Relaxed crystal structures

FeBe3 (Pm-3m), relaxed in r2SCAN:
{"group": "Pm-3m", "cell": {"a": 3.243}, "sites": [["Fe", "1a", 0, 0, 0], ["Be", "3c", 0, 0.5, 0.5]]}

FeBe5 (F-43m), relaxed in r2SCAN:
{"group": "F-43m", "cell": {"a": 5.871}, "sites": [["Fe", "4a", 0, 0, 0], ["Be", "4c", 0.25, 0.25, 0.25], ["Be", "16e", 0.6256, 0.6256, 0.6256]]}
